Relaxed point defects in LaScO3 (Pnma)

Each is one defect in a periodic cell, named by the atoms that it adds and removes. Nearby atoms may have rearranged, and its site needn't be the most stable one. Unless it was free, the lattice is the bulk crystal's, which may come from another functional.

Hf in place of one Sc atom (HfLa40O120Sc39, charge +1), relaxed in r2SCAN:
200
Lattice="5.7957 8.097 -11.3565 5.7957 -8.097 -11.3565 -11.5914 8.097 -5.6782" pbc="T T T"
La 2.69 6.034 -25.61
Hf -0.001 8.097 -25.552
O 0.187 6.11 -24.988
O 4.613 3.624 -23.871
O -1.165 8.52 -23.9
O 3.087 6.077 -23.279
La 6.051 2.027 -22.777
Sc 2.897 4.048 -22.711
La -0.27 6.051 -22.608
O 2.706 2.026 -22.15
O -3.076 10.118 -22.157
O 8.503 2.02 -22.147
O 1.179 4.471 -21.554
O 1.171 7.672 -21.568
O 9.906 -0.43 -21.008
O -1.716 4.483 -21.033
O 4.076 4.48 -21.031
O -1.712 7.661 -21.045
O -0.2 2.024 -20.439
O 5.618 2.026 -20.438
O -0.197 10.123 -20.427
Sc 5.797 0.001 -19.874
Sc 0.001 4.042 -19.866
Sc 5.787 4.055 -19.875
La -3.155 6.074 -19.93
La 2.64 6.074 -19.931
Sc 0 8.095 -19.872
La -2.643 2.023 -19.818
La 3.158 2.023 -19.81
La 8.9 2.064 -19.815
La -2.644 10.122 -19.813
O 0.191 6.071 -19.315
O 1.717 0.432 -18.718
O 7.519 0.435 -18.721
O -4.081 3.614 -18.716
O 1.717 3.617 -18.716
O 7.505 3.632 -18.712
O -4.075 8.524 -18.721
O 1.718 8.521 -18.722
O -4.079 11.718 -18.718
O -1.185 0.426 -18.186
O 4.618 0.43 -18.19
O -1.183 3.618 -18.189
O 4.613 3.618 -18.192
O -1.181 8.522 -18.193
O -1.183 11.721 -18.19
O 8.889 -2.02 -17.609
O -2.706 6.069 -17.594
O 3.093 6.073 -17.599
La -5.528 2.046 -17.14
La 0.261 2.024 -17.097
La 6.049 2.027 -17.099
La -5.536 10.114 -17.101
La 0.254 10.119 -17.098
La 5.533 -2.024 -16.973
Sc -2.888 0.004 -17.036
Sc 2.897 0 -17.035
Sc 8.683 -0.004 -17.034
Sc -2.897 4.047 -17.032
Sc 2.899 4.048 -17.033
La -0.256 6.074 -16.972
La 5.54 6.075 -16.972
Sc -2.898 8.097 -17.034
Sc 2.897 8.097 -17.035
Sc -2.9 12.142 -17.039
O -3.095 2.02 -16.461
O 2.707 2.024 -16.467
O -3.093 10.121 -16.469
O 6.977 -3.618 -15.881
O 1.176 -0.429 -15.88
O 6.979 -0.426 -15.884
O -4.626 4.464 -15.882
O 1.179 4.48 -15.879
O 6.977 4.473 -15.881
O -4.619 7.668 -15.881
O 1.18 7.666 -15.878
O -4.611 12.587 -15.87
O -4.633 -0.423 -15.849
O 4.078 -3.617 -15.354
O 4.078 -0.432 -15.352
O 4.078 4.476 -15.35
O -1.711 12.562 -15.358
O -1.725 -0.434 -15.348
O -1.725 4.465 -15.342
O -1.719 7.668 -15.349
O 4.076 7.673 -15.348
O -5.984 1.987 -14.76
O -0.189 2.026 -14.761
O 5.605 2.023 -14.761
O -5.985 10.128 -14.757
O -0.187 10.118 -14.758
La 2.637 -2.022 -14.261
La -3.157 6.074 -14.259
La 2.642 6.073 -14.259
Sc 5.794 -4.042 -14.204
Sc -0.002 -0.001 -14.196
Sc 5.796 -0.002 -14.197
Sc 5.797 4.043 -14.203
Sc -5.798 4.052 -14.193
Sc 0.007 4.053 -14.194
Sc -5.796 8.097 -14.196
Sc 0.002 8.095 -14.194
Sc -5.794 12.142 -14.199
La -2.614 2.048 -14.134
La 3.156 2.022 -14.135
La -2.638 10.118 -14.131
O 0.176 -2.026 -13.632
O 5.994 -2.023 -13.631
O -5.608 6.066 -13.635
O 0.197 6.072 -13.626
O 5.991 6.072 -13.643
O -4.112 0.43 -13.062
O 1.719 -4.48 -13.039
O 1.714 0.427 -13.04
O -4.083 3.613 -13.042
O 1.723 3.621 -13.04
O -4.077 8.525 -13.042
O 1.725 8.521 -13.033
O -4.073 11.736 -13.048
O 4.615 -4.471 -12.517
O -1.199 0.439 -12.522
O 4.617 0.428 -12.513
O -6.982 3.608 -12.522
O -1.181 3.617 -12.513
O 4.629 3.636 -12.502
O -6.973 8.527 -12.511
O -1.176 8.525 -12.509
O 4.624 8.522 -12.502
O -6.967 11.73 -12.51
O 3.089 -2.026 -11.92
O -2.71 6.072 -11.922
O 3.106 6.075 -11.914
Sc 2.897 -4.048 -11.359
Sc -2.901 0 -11.35
Sc 2.897 -0.001 -11.357
La 0.258 2.021 -11.422
La -5.542 2.061 -11.381
Sc 2.898 4.047 -11.355
Sc -8.693 4.052 -11.353
Sc -2.899 4.051 -11.359
Sc -2.898 8.098 -11.357
Sc 2.9 8.097 -11.363
La -5.539 10.122 -11.419
La -0.257 -2.027 -11.292
La 5.538 -2.026 -11.295
La 5.541 6.036 -11.333
La -6.056 6.081 -11.291
La -0.259 6.076 -11.291
O -3.107 2.022 -10.799
O 2.709 2.025 -10.793
O -8.887 10.125 -10.798
O 1.181 -3.624 -10.198
O 1.175 -0.428 -10.205
O -4.63 4.46 -10.212
O 1.18 4.48 -10.201
O -4.618 7.67 -10.2
O 1.198 7.659 -10.191
O 4.072 -3.639 -9.666
O -1.726 -0.424 -9.68
O 4.077 -0.427 -9.672
O -7.514 4.476 -9.675
O -1.725 4.476 -9.674
O 4.082 4.483 -9.671
O -7.518 7.67 -9.671
O -1.715 7.671 -9.674
O -0.199 2.025 -9.088
La 2.636 -2.02 -8.583
La 2.613 6.048 -8.58
La -8.949 6.073 -8.58
La -3.156 6.075 -8.58
Sc -0.002 0.003 -8.519
La -2.644 2.024 -8.454
La 3.155 2.023 -8.456
Sc -0.008 4.044 -8.52
Sc -5.798 4.054 -8.511
Sc -5.797 8.099 -8.517
O 0.186 -2.02 -7.955
O -5.605 6.074 -7.953
O 0.188 6.072 -7.952
O 1.718 0.429 -7.365
O -4.08 3.621 -7.363
O 1.724 3.632 -7.372
O -9.882 8.533 -7.347
O -1.181 0.431 -6.835
O -1.18 3.617 -6.835
O 3.091 -2.024 -6.245
O -8.517 6.076 -6.235
O -2.708 6.073 -6.247
Sc 2.897 0.001 -5.68
La 0.255 2.023 -5.742
Sc -2.9 4.049 -5.68
Sc 2.895 4.05 -5.682
La -6.05 6.071 -5.615
O -3.094 2.025 -5.115
O 1.18 -0.424 -4.521
O -4.615 4.479 -4.521
O -0.193 2.026 -3.399
Sc -0.002 0.002 -2.841
La -2.642 2.024 -2.783
Sc -5.789 4.042 -2.838

Hf in place of one Sc atom (HfLa16O48Sc15, charge +1), loosely relaxed in HSE06:
80
Lattice="0 0 11.3565 -5.7957 -8.097 5.6782 5.7957 -8.097 5.6782" pbc="T T T"
Hf 0 0 2.837
O 0.198 -1.982 3.414
O 1.719 -4.469 3.992
O -1.175 -4.473 4.523
La 0.264 -6.069 5.608
Sc -2.888 -8.09 5.677
Sc -2.898 -4.048 5.678
Sc 2.898 -4.048 5.679
La -0.274 -2.043 5.79
O 2.695 -6.076 6.248
O -3.104 -6.073 6.256
O 1.195 -8.547 6.847
O 1.185 -3.622 6.841
O -4.635 -8.525 6.867
O -1.718 -8.537 7.359
O 4.11 -8.536 7.386
O -1.719 -3.616 7.363
O -0.192 -6.071 7.942
Sc -0.004 -12.143 8.518
La -3.11 -10.152 8.457
La 2.609 -10.147 8.457
Sc -0.001 -8.097 8.518
Sc 0.004 -4.051 8.515
La -2.612 -6.053 8.577
La 3.108 -6.036 8.577
O 0.19 -10.122 9.093
O 0.207 -2.025 9.074
O 1.717 -12.576 9.673
O -4.115 -7.659 9.651
O 1.717 -7.655 9.675
O 1.706 -4.476 9.687
O -1.185 -12.572 10.194
O 4.633 -7.667 10.165
O -1.197 -7.644 10.187
O -1.174 -4.472 10.203
O -2.694 -10.118 10.784
O 3.103 -10.12 10.778
La 0.273 -14.157 11.248
La 0.263 -6.079 11.3
La -0.266 -10.121 11.429
Sc -2.899 -8.096 11.361
Sc 2.887 -8.103 11.358
Sc 2.898 -4.047 11.357
La -0.261 -2.059 11.383
O -3.112 -6.074 11.922
O 2.704 -6.076 11.922
O 1.175 -11.719 12.513
O -4.619 -8.527 12.508
O 1.183 -8.529 12.512
O 1.185 -3.604 12.524
O -1.718 -11.723 13.041
O -1.72 -8.524 13.031
O 4.086 -8.542 13.024
O -1.718 -3.612 13.039
O -0.201 -14.212 13.622
O -0.198 -6.067 13.632
La -3.154 -10.117 14.133
La 2.627 -10.117 14.132
Sc -0.001 -12.144 14.198
Sc 0 -8.097 14.194
Sc 5.795 -8.097 14.196
Sc -0.001 -4.049 14.193
La -2.628 -6.072 14.259
La 3.154 -6.081 14.256
O 0.197 -10.127 14.762
O 1.717 -12.586 15.352
O -4.084 -7.653 15.364
O 1.717 -7.67 15.361
O -1.187 -12.591 15.867
O -1.182 -7.667 15.879
O 4.619 -7.668 15.884
O -2.705 -10.116 16.468
O 3.111 -10.121 16.469
La 0.26 -14.129 17.011
Sc 2.896 -12.146 17.035
Sc 2.899 -8.099 17.03
La -0.265 -10.118 17.094
O 1.172 -11.722 18.186
O -1.71 -11.717 18.707
O -0.207 -14.169 19.318

Hf in place of one Sc atom (HfLa16O48Sc15, atomic moments summing to 0.8 μB), relaxed in HSE06:
80
Lattice="0 0 11.3565 -5.7957 -8.097 5.6782 5.7957 -8.097 5.6782" pbc="T T T"
Sc -0.001 -4.045 2.848
O 0.21 -1.983 3.429
O 1.73 -4.473 3.992
O -1.156 -4.476 4.553
La 0.278 -6.076 5.611
Sc -2.896 -4.049 5.677
La -0.268 -2.031 5.795
O -3.107 -6.077 6.253
O 2.696 -6.071 6.257
O 1.191 -8.546 6.847
O 1.187 -3.618 6.83
O -4.644 -8.542 6.855
O -1.718 -8.535 7.357
O 4.096 -8.528 7.408
O -1.724 -3.627 7.369
O -0.181 -6.079 7.937
La -3.126 -10.149 8.45
Sc -0.008 -12.141 8.514
La 2.6 -10.154 8.454
Hf -5.792 -8.098 8.519
Sc 0.004 -8.097 8.517
Sc 0.014 -4.054 8.52
Sc 0.002 -0.001 8.517
La -2.594 -6.042 8.577
La 3.132 -6.044 8.585
O 0.187 -10.115 9.096
O 0.219 -2.025 9.053
O -4.087 -7.668 9.624
O 1.73 -12.569 9.664
O 1.724 -7.659 9.678
O 1.724 -4.476 9.679
O -1.18 -12.573 10.205
O -1.181 -7.651 10.19
O 4.65 -7.651 10.178
O -1.137 -4.466 10.195
O -2.691 -10.124 10.778
O 3.111 -10.119 10.779
La 0.273 -14.16 11.238
La 0.26 -6.079 11.301
Sc -2.894 -12.145 11.358
La -0.272 -10.121 11.423
Sc -2.896 -8.094 11.362
Sc 2.904 -8.097 11.359
Sc -2.896 -4.05 11.355
La -0.334 -2.122 11.367
O -3.07 -6.106 11.934
O 2.694 -6.075 11.925
O 1.161 -11.72 12.48
O -4.61 -8.521 12.508
O 1.186 -8.522 12.509
O 1.185 -3.614 12.526
O -1.726 -11.722 13.046
O -1.706 -8.54 13.034
O 4.082 -8.548 13.032
O -1.717 -3.62 13.104
O -0.202 -14.212 13.605
O -0.198 -6.068 13.637
La -3.155 -10.118 14.133
La 2.619 -10.135 14.137
Sc 0.006 -12.149 14.185
Sc 0.003 -8.098 14.195
La -2.614 -6.063 14.253
La 3.16 -6.077 14.257
O 0.203 -10.126 14.754
O 1.727 -12.571 15.28
O -4.075 -7.651 15.357
O 1.71 -7.653 15.36
O -1.177 -12.581 15.868
O -1.181 -7.671 15.881
O 4.616 -7.672 15.884
O -2.689 -10.119 16.466
O 3.078 -10.089 16.455
La 0.341 -14.072 17.03
Sc -2.895 -12.146 17.035
Sc -2.897 -8.098 17.033
Sc 2.902 -8.1 17.028
La -0.256 -10.113 17.089
O 1.14 -11.733 18.191
O -1.719 -11.718 18.712
O -0.214 -14.171 19.341
